Relaxed structures: PtSi on amorphous HfSiO4

The learned potential PET-MAD made the oxide and the electrode by melting and quenching. DFT then relaxed the atoms toward forces of 0.1 eV/Å.

A periodic stack of oxide and electrode (Hf19O76Pt42Si60), relaxed in r2SCAN:
197
Lattice="10.5 0 0 0 10.5 0 0 0 27.927" pbc="T T T"
Hf 8.369 6.308 0.016
O 10.221 2.765 0.346
O 1.803 9.657 0.293
O 4.492 8.228 0.469
Si 5.862 3.85 1.016
O 6.927 5.073 1.044
O 9.587 10.411 0.956
O 4.355 4.518 1.059
O 9.483 5.666 1.635
Hf 0.896 6.023 1.681
O 7.81 7.602 1.74
Hf 10.067 1.652 1.893
O 3.032 6.375 1.861
Si 1.781 9.543 1.915
O 1.812 4.186 1.993
Hf 7.871 9.597 1.99
Si 4.754 8.679 2.098
O 0.794 8.204 2.198
O 5.927 9.782 2.166
Si 3.274 4.798 2.255
O 6.045 3.035 2.386
O 3.285 9.291 2.434
O 1.271 0.525 2.587
O 8.131 1.46 2.609
O 5.264 7.353 2.915
Hf 7.452 6.042 3.12
Si 7.266 2.637 3.385
O 8.174 4.018 3.547
O 10.444 2.633 3.63
O 9.02 9.232 3.591
O 3.847 4.437 3.713
O 0.791 6.035 3.743
Hf 10.414 7.961 4.094
O 8.98 6.405 4.348
Hf 1.699 1.719 4.408
Hf 10.087 4.539 4.477
O 1.548 9.025 4.527
O 6.359 5.93 4.729
O 4.651 9.169 4.733
O 3.59 1.734 4.833
O 6.626 2.234 4.8
O 1.612 3.811 4.953
Hf 4.867 7.165 4.995
Si 3 4.648 5.122
O 3.137 6.219 5.393
O 1.046 0.639 5.87
Si 1.581 9.6 6.029
Hf 5.119 2.139 6.056
O 3.755 3.857 6.348
Si 4.587 9.493 6.316
O 0.529 8.509 6.686
O 5.318 0.351 6.771
O 5.202 8.068 6.831
O 3.003 9.597 6.772
Si 10.133 4.32 7.271
Si 7.751 4.631 7.26
Si 3.473 4.062 8.102
Si 0.557 7.822 8.246
Pt 1.577 5.547 8.3
Pt 5.853 3.803 8.396
Pt 9.158 6.249 8.497
Pt 8.648 2.878 8.749
Pt 0.95 2.799 8.794
Si 10.039 0.823 9.078
Si 6.66 6.04 9.085
Si 2.892 7.345 9.304
Pt 5.25 7.957 9.411
Pt 3.802 2.18 9.54
Pt 9.454 8.983 9.522
Pt 1.722 9.488 9.767
Si 4.035 10.021 9.961
Si 6.402 2.384 10.196
Si 1.749 1.23 10.325
Pt 8.041 0.69 10.359
Si 8.858 4.766 10.381
Si 7.229 8.874 10.442
Si 1.675 4.708 10.558
Si 9.235 7.11 10.982
Pt 6.639 4.634 11.126
Si 5.029 6.643 11.329
Pt 3.874 4.416 11.393
Pt 5.259 0.709 11.601
Pt 10.342 3.471 11.591
Pt 2.52 6.783 11.638
Si 3.446 2.052 12.109
Si 1.838 8.986 12.119
Pt 7.256 7.21 12.317
Si 9.18 1.364 12.367
Pt 1.127 1.092 12.614
Si 8 3.569 12.835
Pt 7.886 9.873 12.795
Pt 0.005 7.297 12.997
Pt 5.462 3.18 13.281
Si 10.2 9.652 13.336
Pt 2.286 3.631 13.492
Si 0.168 4.856 13.552
Pt 4.614 7.607 13.553
Pt 3.344 10.136 13.601
Si 4.125 5.252 13.678
Si 5.75 10.326 13.831
Pt 7.661 1.638 14.394
Pt 6.394 5.549 14.516
Si 8.689 6.769 14.467
Pt 2.122 6.292 14.612
Si 2.561 1.804 15.029
Pt 8.785 4.376 15.014
Pt 6.823 8.446 15.042
Pt 0.97 10.484 15.163
Si 3.028 8.407 15.34
Pt 4.879 1.511 15.357
Si 6.419 3.327 15.555
Si 9.62 1.513 15.671
Pt 0.68 3.269 15.704
Pt 10.433 7.551 16.069
Si 2.512 5.21 16.576
Si 6.131 6.642 16.599
Si 8.413 8.439 16.765
Pt 7.757 0.294 17.033
Si 5.268 0.099 17.133
Si 9.361 5.589 17.149
Pt 2.969 2.921 17.233
Si 10.262 9.979 17.152
Pt 4.656 8.352 17.283
Pt 1.915 9.08 17.382
Pt 7.186 4.334 17.546
Pt 4.45 5.54 17.835
Si 5.187 3.281 18.096
Si 0.817 3.524 18.127
Pt 0.943 5.83 18.225
Si 2.157 0.795 18.319
Pt 7.671 6.946 18.382
Si 8.129 2.35 18.489
Si 2.893 7.231 18.485
Pt 10.341 1.493 18.552
Si 6.687 9.075 18.651
Pt 4.405 1.299 18.947
Si 6.631 0.767 19.442
O 10.081 9.617 20.751
O 5.427 5.941 21.065
O 8.237 7.51 21.082
O 2.156 1.403 21.365
Hf 0.287 0.83 21.534
Si 9.524 8.376 21.608
O 4.035 3.203 21.829
O 9.631 2.344 21.942
O 0.215 7.323 21.885
O 7.978 4.486 21.991
Hf 7.096 6.208 22.118
Hf 4.087 5.116 22.203
O 2.359 5.957 22.191
Si 3.301 1.87 22.397
O 0.056 4.729 22.51
Si 9.28 3.755 22.614
O 4.372 0.694 22.69
Si 0.852 6.118 22.733
O 9.094 9.097 23.026
O 6.466 9.075 23.343
O 0.701 0.237 23.399
O 5.464 5.853 23.608
O 7.13 1.538 23.819
O 2.622 2.231 23.849
O 7.908 6.925 23.854
Si 7.873 8.52 23.885
Hf 5.647 0.253 24.066
O 8.904 3.487 24.213
O 0.849 6.437 24.321
O 3.686 4.441 24.405
Si 7.515 2.745 24.817
Si 0.97 10.479 24.945
O 6.349 3.879 24.981
Si 5.178 4.983 24.962
Si 2.668 3.283 25.062
O 1.174 3.693 25.434
O 7.986 9.175 25.436
O 2.518 10.459 25.424
O 0.37 9.018 25.505
O 5.216 1.42 25.587
O 0.001 0.882 25.967
O 5.363 9.329 25.953
Hf 0.79 7.069 26.129
O 8.151 2.353 26.245
Hf 9.959 3.263 26.374
O 4.841 5.627 26.385
O 2.762 7.723 26.372
O 3.387 2.945 26.48
Si 6.756 8.81 26.581
O 9.492 5.207 26.688
Si 4.638 2.004 26.948
O 6.926 7.264 26.914
Hf 3.442 9.676 26.979
Hf 9.51 9.812 26.954
O 9.766 7.805 27.401
O 5.794 2.894 27.674
O 1.622 5.957 27.661
Hf 3.641 6.486 27.709
O 7.509 9.708 27.728
O 4.114 0.812 27.883

A periodic stack of oxide and electrode (Hf19O76Pt42Si60), relaxed in r2SCAN:
197
Lattice="10.5 0 0 0 10.5 0 0 0 26.9521" pbc="T T T"
O 5.271 3.669 0.057
Si 3.678 4.023 0.203
O 7.289 5.224 0.188
Si 6.436 6.623 0.227
O 3.382 8.266 0.21
Si 6.883 3.65 0.315
Si 2.858 9.793 0.287
O 3.217 5.593 0.367
O 0.128 5.777 0.687
O 7.332 7.872 0.669
O 6.634 0.122 0.917
Si 10.315 10.082 0.952
O 3.878 0.274 1.088
Si 3.693 6.952 1.169
O 1.475 10.003 1.196
O 5.27 6.617 1.367
O 3.302 3.28 1.597
O 10.084 0.977 1.741
O 7.558 3.072 1.654
O 9.527 8.955 1.759
Si 5.286 0.314 1.887
Hf 7.606 9.1 2.193
O 0.492 3.102 2.28
Hf 0.38 5.07 2.53
O 2.961 7.294 2.535
O 5.347 1.573 2.849
O 5.421 9.479 2.817
Hf 9.003 2.475 2.852
Hf 1.342 1.134 2.964
Si 3.297 3.671 3.161
O 2.278 4.896 3.35
O 8.11 0.408 3.357
O 9.302 4.38 3.66
O 0.525 6.663 3.82
O 2.84 2.249 3.871
O 4.702 3.925 3.933
O 7.182 8.101 3.872
O 1.652 10.073 4.074
O 10.473 1.607 4.333
O 4.921 6.855 4.407
Hf 2.753 6.816 4.501
O 7.822 2.516 4.706
Hf 4.827 1.831 4.762
Hf 5.258 8.962 4.844
Si 7.795 0.868 4.89
Si 7.638 7.371 5.249
O 6.309 0.369 5.255
O 7.342 5.781 5.287
Si 10.491 6.989 5.323
O 3.897 0.2 5.362
O 9.153 7.872 5.393
Hf 5.125 5.243 5.606
O 3.609 8.317 5.701
Hf 8.828 4.252 5.801
O 3.221 5.42 5.792
O 1.262 7.847 5.812
Hf 2.157 9.732 5.948
O 8.891 0.472 6.004
Si 10.266 1.384 5.979
O 10.222 5.59 6.043
O 5.253 3.124 6.282
O 6.646 8.216 6.288
O 10.025 2.869 6.492
O 0.966 0.626 6.686
Si 5.465 3.368 7.947
Si 6.784 7.913 8.123
Pt 5.725 5.678 8.266
Pt 7.791 3.888 8.498
Pt 8.667 6.521 8.525
Si 3.509 6.223 8.834
Si 10.215 8.349 8.835
Pt 2.096 8.235 9.118
Pt 4.645 1.63 9.214
Si 7.021 1.745 9.202
Si 10.049 4.451 9.213
Pt 6.477 9.968 9.177
Si 3.745 9.932 9.543
Si 8.906 10.297 9.471
Pt 1.857 4.937 9.795
Pt 4.799 7.881 9.989
Pt 9.16 2.077 10.216
Si 3.433 3.288 10.291
Si 0.926 2.675 10.483
Si 6.733 4.423 10.72
Si 9.501 6.566 10.766
Pt 2.569 1.035 10.906
Pt 7.14 6.701 10.907
Si 1.383 9.437 11.143
Pt 9.501 8.823 11.38
Si 7.104 9.278 11.404
Pt 6.806 1.1 11.834
Pt 10.431 4.599 11.766
Pt 5.08 3.398 11.93
Si 3.8 7.047 11.967
Pt 1.311 7.21 11.952
Pt 0.145 0.895 12.225
Pt 2.921 4.946 12.382
Pt 3.295 9.264 12.707
Pt 7.77 3.625 12.752
Pt 5.872 7.911 13.017
Si 6.828 5.763 13.254
Si 5.474 10.282 13.326
Si 8.539 0.834 13.363
Pt 3.873 1.513 13.441
Si 10.129 2.922 13.379
Si 1.049 5.192 13.834
Pt 9.082 6.123 13.821
Si 1.644 1.251 13.966
Pt 9.73 9.46 14.095
Si 3.437 3.641 14.485
Pt 4.721 5.649 14.616
Si 7.96 8.079 14.625
Pt 0.848 7.341 14.749
Si 6.38 3.718 14.846
Si 2.542 9.048 14.942
Pt 8.549 2.475 15.123
Pt 1.115 3.271 15.217
Pt 6.072 9.29 15.397
Si 6.919 0.916 15.733
Si 2.888 6.62 15.839
Pt 4.788 2.18 15.983
Pt 1.999 0.589 16.161
Si 9.186 6.067 16.203
Si 10.371 10.044 16.304
Si 9.771 3.615 16.84
Pt 7.486 4.435 16.934
Si 5.472 6.11 16.88
Pt 0.994 5.495 16.962
Pt 7.438 7.394 16.978
Pt 3.769 8.601 16.974
Si 5.071 0.062 17.212
Pt 10.222 7.953 17.419
Pt 8.849 1.104 17.504
Si 3.373 2.289 17.995
Si 6.565 2.271 18.089
Pt 0.952 2.551 18.109
Pt 5.017 4.039 18.149
Si 8.395 9.267 18.098
Si 2.112 7.225 18.25
Pt 1.631 9.591 18.566
Pt 6.634 0.015 18.985
Pt 4.402 6.767 18.973
Si 0.075 0.646 19.102
Si 1.411 4.663 19.151
Si 4.765 9.121 19.426
Si 3.221 0.483 19.544
Si 3.593 4.761 19.827
O 8.787 4.146 19.914
O 9.146 6.948 20.437
O 10.153 1.149 20.714
Si 8.438 5.484 20.719
Hf 10.361 3.33 20.777
O 2.914 1.296 21.004
O 6.903 5.543 21.121
O 3.809 3.889 21.412
O 7.719 0.525 21.599
Si 9.955 6.924 21.883
Si 2.925 2.569 21.963
O 6.047 2.603 22.003
O 9.552 5.272 22.049
Si 9.224 0.912 22.063
O 1.02 7.184 22.057
O 1.442 3.264 22.257
Hf 5.733 4.552 22.311
Si 6.502 1.154 22.501
O 9.237 2.499 22.553
O 5.278 0.137 22.663
O 9.128 7.844 22.92
O 9.864 10.433 23.118
O 2.078 9.591 23.372
O 3.262 2.069 23.491
O 4.572 5.799 23.467
O 6.639 7.437 23.498
Hf 2.126 7.469 23.682
O 7.079 4.436 23.774
O 7.287 1.403 23.971
Hf 3.833 10.455 23.993
O 4.088 8.223 24.103
Si 5.253 7.06 24.232
Si 8.07 7.851 24.157
Hf 8.425 3.239 24.319
Hf 1.536 3.412 24.454
O 1.625 5.628 24.483
Hf 0.576 10.243 24.671
O 0.624 1.727 24.765
O 7.798 9.279 24.882
O 10.087 4.202 25.004
O 0.795 8 25.063
O 8.691 6.794 25.217
O 5.212 0.144 25.44
Hf 10.482 6.138 25.725
Hf 7.048 0.36 25.754
O 5.629 6.802 25.78
O 2.508 10.351 25.769
O 2.81 3.425 25.951
O 7.543 2.63 26.118
O 9.914 10.207 26.365

A periodic stack of oxide and electrode (Hf19O76Pt42Si60), relaxed in r2SCAN:
197
Lattice="10.5 0 0 0 10.5 0 0 0 26.8952" pbc="T T T"
O 9.265 8.062 0.005
O 9.678 0.467 0.086
Si 2.063 6.778 0.071
O 4.215 10.244 0.307
O 5.525 6.146 0.404
O 6.286 8.66 0.395
O 3.972 3.957 0.525
O 2.096 8.289 0.667
Si 5.75 10.134 0.799
Hf 2.387 10.452 0.934
O 9.349 5.841 1.228
Si 5.881 7.395 1.358
O 0.78 3.646 1.486
O 2.423 5.929 1.45
Si 9.595 0.581 1.72
O 6.006 3.165 1.827
O 2.772 1.586 2.048
Hf 2.583 3.59 2.008
O 8.677 9.812 2.131
O 0.63 0.177 2.235
O 9.163 2.026 2.24
O 4.596 7.863 2.213
O 7.167 7.136 2.255
Hf 9.489 4.036 2.382
Hf 8.942 7.887 2.351
O 5.846 10.423 2.382
Hf 2.615 7.434 2.805
O 2.93 9.489 2.942
O 0.589 7.657 3.127
Si 6.205 3.939 3.252
O 7.751 4.295 3.33
O 5.317 5.328 3.359
O 2.639 3.957 3.949
Hf 4.937 9.574 3.884
Hf 1.736 0.376 4.034
O 10.263 4.884 3.956
O 8.963 8.115 4.313
O 5.644 2.911 4.366
O 3.415 6.727 4.442
Si 5.031 6.392 4.606
O 5.659 7.894 4.616
Si 0.027 8.068 4.679
O 3.666 0.554 4.761
O 1.135 2.038 4.855
O 0.814 9.44 5.02
Si 1.936 3.379 5.285
O 6.046 0.011 5.476
Si 10.29 5.297 5.529
O 0.322 6.841 5.679
Hf 4.967 1.798 5.789
O 5.644 5.638 5.908
O 0.988 4.367 6.133
O 3.174 2.895 6.316
O 8.863 5.112 6.268
O 6.464 3.053 6.976
Hf 7.073 4.999 7.059
Si 6.492 10.02 7.068
Pt 8.684 9.959 7.723
Si 3.13 2.611 8.079
Pt 4.707 0.822 8.31
Pt 0.742 8.74 8.437
Si 3.021 9.471 8.388
Si 0.188 0.551 8.481
Si 6.594 2.216 8.476
Pt 5.209 8.646 8.487
Si 4.352 6.513 8.922
Si 1.404 6.507 9.133
Si 8.107 8.254 9.12
Pt 8.82 1.861 9.186
Pt 1.034 2.563 9.187
Pt 2.965 4.65 9.209
Pt 6.664 6.367 9.275
Si 9.682 4.08 9.701
Pt 9.577 6.46 9.735
Pt 7.168 3.839 10.108
Pt 2.688 0.538 10.333
Pt 7.102 10.141 10.386
Si 4.969 4.46 10.559
Si 1.684 8.925 10.565
Pt 3.047 7.031 10.939
Si 2.86 2.928 11.059
Pt 0.935 4.955 11.233
Pt 9.425 8.882 11.234
Si 7.627 1.782 11.324
Pt 5.227 1.712 11.411
Pt 5.583 8.152 11.432
Si 4.28 10.018 11.688
Pt 7.648 6.134 11.88
Pt 0.797 2.129 11.969
Si 9.935 6.639 12.21
Pt 4.955 5.656 12.545
Si 7.537 9.227 12.58
Pt 1.161 8.263 12.774
Pt 9.092 0.744 12.876
Pt 8.096 3.446 13.003
Si 0.964 0.08 13.06
Si 2.702 6.038 13.078
Si 10.366 4.047 13.26
Si 5.29 0.804 13.732
Pt 2.143 3.865 13.78
Pt 3.289 9.995 13.891
Pt 6.593 7.584 14.038
Si 6.667 5.106 14.107
Pt 5.161 3.089 14.353
Pt 8.999 5.732 14.457
Pt 0.58 1.643 14.778
Si 3.065 1.822 14.795
Si 7.353 2.141 14.755
Si 0.064 7.488 14.816
Pt 7.304 10.237 14.818
Pt 2.415 7.371 15.008
Si 4.664 8.293 15.098
Pt 4.759 5.842 15.456
Si 2.265 5.158 15.753
Si 8.053 7.722 15.805
Si 9.207 0.948 16.088
Pt 9.859 9.128 16.341
Si 9.115 4.687 16.579
Si 5.447 2.683 16.811
Si 1.139 0.705 16.898
Pt 7.84 2.741 17.014
Si 4.681 9.632 16.987
Pt 3.54 1.207 17.118
Pt 2.134 9.056 17.297
Pt 3.521 4 17.361
Pt 6.52 0.429 17.636
Pt 0.756 4.861 17.718
Si 0.777 7.243 17.666
Si 4.895 5.853 17.818
Si 7.435 7.441 18.085
Pt 10.196 2.037 18.419
Si 1.935 2.588 18.423
Pt 7.1 5.14 18.364
Si 3.841 7.911 18.433
Si 8.796 10.489 18.506
Si 9.418 5.793 19.016
Pt 9.48 8.141 18.977
Si 6.03 9.049 19.023
Si 8.661 3.49 19.407
O 2.468 2.063 20.021
O 3.25 8.088 20.111
O 4.902 3.135 20.257
Hf 6.185 4.475 20.688
O 4.555 0.583 20.78
Si 3.916 2.044 20.828
O 7.785 3.184 20.95
O 2.132 5.628 20.966
Si 3.24 6.765 21.046
O 4.812 6.276 21.096
Hf 1.109 1.609 21.67
Hf 4.21 9.433 21.69
O 9.721 1.159 21.838
O 0.988 3.537 22.085
O 2.175 10.172 22.064
O 3.365 2.318 22.329
Si 1.349 5.065 22.314
O 7.077 5.765 22.278
Hf 8.026 1.779 22.479
O 3.125 7.591 22.468
O 5.93 8.057 22.48
O 7.156 10.327 22.523
O 10.485 5.867 22.578
O 5.087 4.598 22.692
Si 5.534 6.281 22.673
O 8.507 7.797 23.149
Si 7.27 8.798 23.109
O 6.03 2.045 23.269
Hf 8.767 5.806 23.417
O 2.367 5.459 23.56
O 1.188 1.357 23.705
O 8.624 3.535 23.699
O 4.284 10.068 23.674
Hf 4.326 3.19 23.909
O 4.762 6.637 24.081
Si 3.134 6.83 24.072
Hf 1.911 9.909 24.067
Hf 5.877 0.454 24.502
O 0.027 9.494 24.533
O 8.39 1.194 24.585
O 7.13 9.243 24.722
O 2.395 8.079 24.769
O 2.565 3.184 24.971
Si 1.391 2.132 25.128
Si 8.874 2.708 25.122
O 4.796 1.844 25.439
O 5.354 4.353 25.447
O 8.812 5.896 25.379
O 10.447 2.766 25.533
Hf 9.009 9.72 25.656
O 3.246 6.143 25.943
O 1.875 0.739 25.957
O 7.885 3.172 26.305
O 0.693 6.331 26.28
Si 4.492 5.201 26.533
Si 9.617 6.472 26.644
O 6.574 0.689 26.733
Hf 6.012 2.773 26.844

A periodic stack of oxide and electrode (Hf19O76Pt42Si60), relaxed in r2SCAN:
197
Lattice="10.5 0 0 0 10.5 0 0 0 27.698" pbc="T T T"
Hf 1.814 8.672 0.016
O 3.852 9.46 0.039
O 1.829 2.81 0.223
Si 8.891 8.372 0.318
O 5.609 7.399 0.384
Hf 7.486 3.756 0.551
O 8.496 9.957 0.552
O 1.417 10.443 0.729
O 4.306 1.294 1.007
Hf 0.097 4.045 1.021
O 2.735 7.301 1.353
O 7.154 1.757 1.494
Hf 2.141 1.459 1.626
O 8.611 7.492 1.641
Si 7.586 0.17 1.657
Hf 4.785 8.509 1.767
O 5.761 4.005 1.914
O 8.788 4.694 1.899
O 6.165 9.98 2.011
O 0.407 2.446 2.345
O 0.646 5.833 2.412
Hf 5.324 2.102 2.65
Si 1.862 6.911 2.693
O 3.389 9.558 2.823
O 3.362 2.701 2.892
O 8.528 0.109 3.029
Hf 9.137 6.309 3.112
O 1.084 8.337 3.093
O 5.519 7.373 3.222
Hf 5.471 5.303 3.571
O 1.607 0.571 3.7
Si 2.1 9.468 3.783
O 7.329 5.814 3.92
O 2.875 6.479 3.887
Hf 10.085 1.615 4.064
O 8.608 8.088 4.186
O 4.768 1.091 4.321
O 8.415 2.527 4.45
O 5.959 3.444 4.383
Si 8.556 9.686 4.427
Hf 2.846 2.198 4.788
O 9.869 5.423 5.088
Hf 6.635 7.613 5.103
O 9.807 10.41 5.104
O 7.111 9.738 5.182
O 0.8 2.622 5.261
O 2.392 8.918 5.255
Si 7.178 2.976 5.408
O 2.881 4.031 5.406
O 5.108 6.117 5.41
Hf 3.459 7.301 5.791
O 5.014 8.657 5.852
Hf 5.375 0.212 6.1
O 3.354 1.027 6.342
O 6.609 1.764 6.286
O 7.735 4.199 6.31
Hf 1.149 4.439 6.269
Si 8.731 5.481 6.299
O 7.845 6.807 6.464
O 2.026 6.203 6.862
O 9.821 5.312 7.54
Si 2.817 1.07 7.947
Pt 9.162 0.461 8.389
Si 0.916 10.278 8.381
Si 0.011 2.4 8.558
Pt 2.165 3.36 8.581
Si 2.513 6.067 8.555
Pt 3.992 7.89 8.717
Pt 4.806 0.193 8.848
Si 9.379 8.624 8.915
Pt 4.72 4.941 9.028
Pt 7.078 9.164 9.106
Si 9.585 5.118 9.239
Si 4.428 2.585 9.329
Pt 8.358 3.032 9.374
Pt 1.153 8.239 9.427
Si 6.961 1.063 9.455
Si 6.947 4.798 9.883
Si 5.842 7.209 9.873
Pt 8.274 6.84 10.225
Pt 1.141 5.323 10.385
Si 3.163 9.294 10.421
Pt 0.178 1.073 10.609
Pt 3.042 1.137 10.834
Si 1.325 3.04 11.249
Pt 3.606 3.902 11.391
Si 6.851 9.466 11.428
Si 0.014 9.367 11.508
Si 8.915 2.44 11.608
Pt 5.964 5.713 11.89
Si 10.029 6.438 11.886
Pt 1.863 7.579 12.035
Pt 6.804 1.331 12.097
Pt 4.795 8.291 12.051
Si 4.619 0.196 12.297
Si 5.714 3.424 12.605
Si 3.612 5.991 12.606
Pt 8.633 8.502 12.623
Pt 10.238 4.149 12.654
Pt 1.35 1.177 13.049
Si 2.724 3.151 13.458
Si 1.537 9.343 13.543
Si 7.719 0.019 13.994
Pt 9.135 1.921 14.011
Si 7.078 5.625 13.966
Si 1.428 6.601 14.225
Pt 9.449 6.301 14.281
Si 5.256 8.509 14.535
Pt 5.443 0.339 14.649
Pt 3.067 5.081 14.798
Pt 5.761 3.938 14.937
Si 8.859 8.621 15.049
Si 9.942 4.092 15.088
Si 0.768 1.468 15.333
Pt 3.637 2.352 15.423
Pt 2.599 10.414 15.361
Pt 0.639 8.434 15.482
Si 7.758 3.037 15.621
Pt 7.025 7.259 15.703
Pt 3.398 7.683 15.744
Si 4.978 5.969 16.11
Pt 9.527 0.158 16.208
Pt 1.227 3.456 16.5
Si 5.905 0.416 16.985
Si 2.927 9.318 17.43
Pt 9.172 4.09 17.498
Pt 6.409 2.704 17.559
Si 3.777 3.431 17.639
Pt 2.613 5.429 17.819
Si 0.378 5.631 17.754
Pt 7.559 9.409 17.76
Pt 3.869 1.155 17.943
Si 10.367 1.972 18.022
Pt 8.909 6.909 18.01
Si 8.146 1.237 18.061
Si 9.891 9.153 18.123
Si 6.451 7.327 18.169
Pt 1.284 7.798 18.303
Pt 5.265 5.247 18.384
Pt 1.19 0.11 18.55
Si 7.489 5.045 18.679
Pt 4.924 9.161 18.684
Si 3.708 7.194 18.878
Si 3.138 0.042 19.918
O 0.577 4.326 20.627
O 3.148 3.001 21.026
O 8.611 3.488 21.112
O 8.86 6.107 21.094
O 7.814 9.002 21.071
Si 9.649 4.702 21.356
O 5.654 0.156 21.604
Si 1.846 3.798 21.56
O 6.11 2.936 21.693
O 8.071 1.082 21.923
Si 7.179 10.228 21.911
Hf 4.553 1.835 21.98
Si 7.66 2.639 22.097
O 2.354 5.147 22.308
Hf 7.969 7.435 22.29
O 1.135 2.777 22.627
O 9.97 4.747 22.928
O 6.225 6.708 22.888
O 2.037 7.723 22.949
O 7.295 9.491 23.427
Si 2.286 6.223 23.491
O 3.474 2.607 23.726
O 7.897 3.063 23.655
O 9.258 7.151 23.759
Si 1.854 2.219 23.945
O 1.72 0.623 23.95
O 5.637 1.434 23.986
O 3.806 6.165 24.149
Hf 2.425 9.288 24.076
Si 9.925 5.734 24.186
Si 5.422 6.212 24.196
O 4.348 9.349 24.201
O 5.999 4.659 24.495
O 1.034 5.889 24.538
Hf 5.965 10.173 24.755
Si 7.526 3.983 24.92
O 8.787 4.989 25.17
Hf 4.8 2.85 25.318
O 1.357 2.956 25.299
O 5.903 7.089 25.473
O 1.988 8.643 25.792
O 6.848 3.07 26.135
O 3.934 1.275 26.179
O 3.531 4.054 26.25
Si 1.972 3.776 26.575
O 6.035 0.009 26.753
O 7.916 7.877 26.815
Si 6.612 6.915 26.945
O 1.038 4.953 27.175
O 7.043 5.406 27.283
Si 4.564 0.359 27.357
O 9.259 3.179 27.641
O 10.429 8.181 27.648
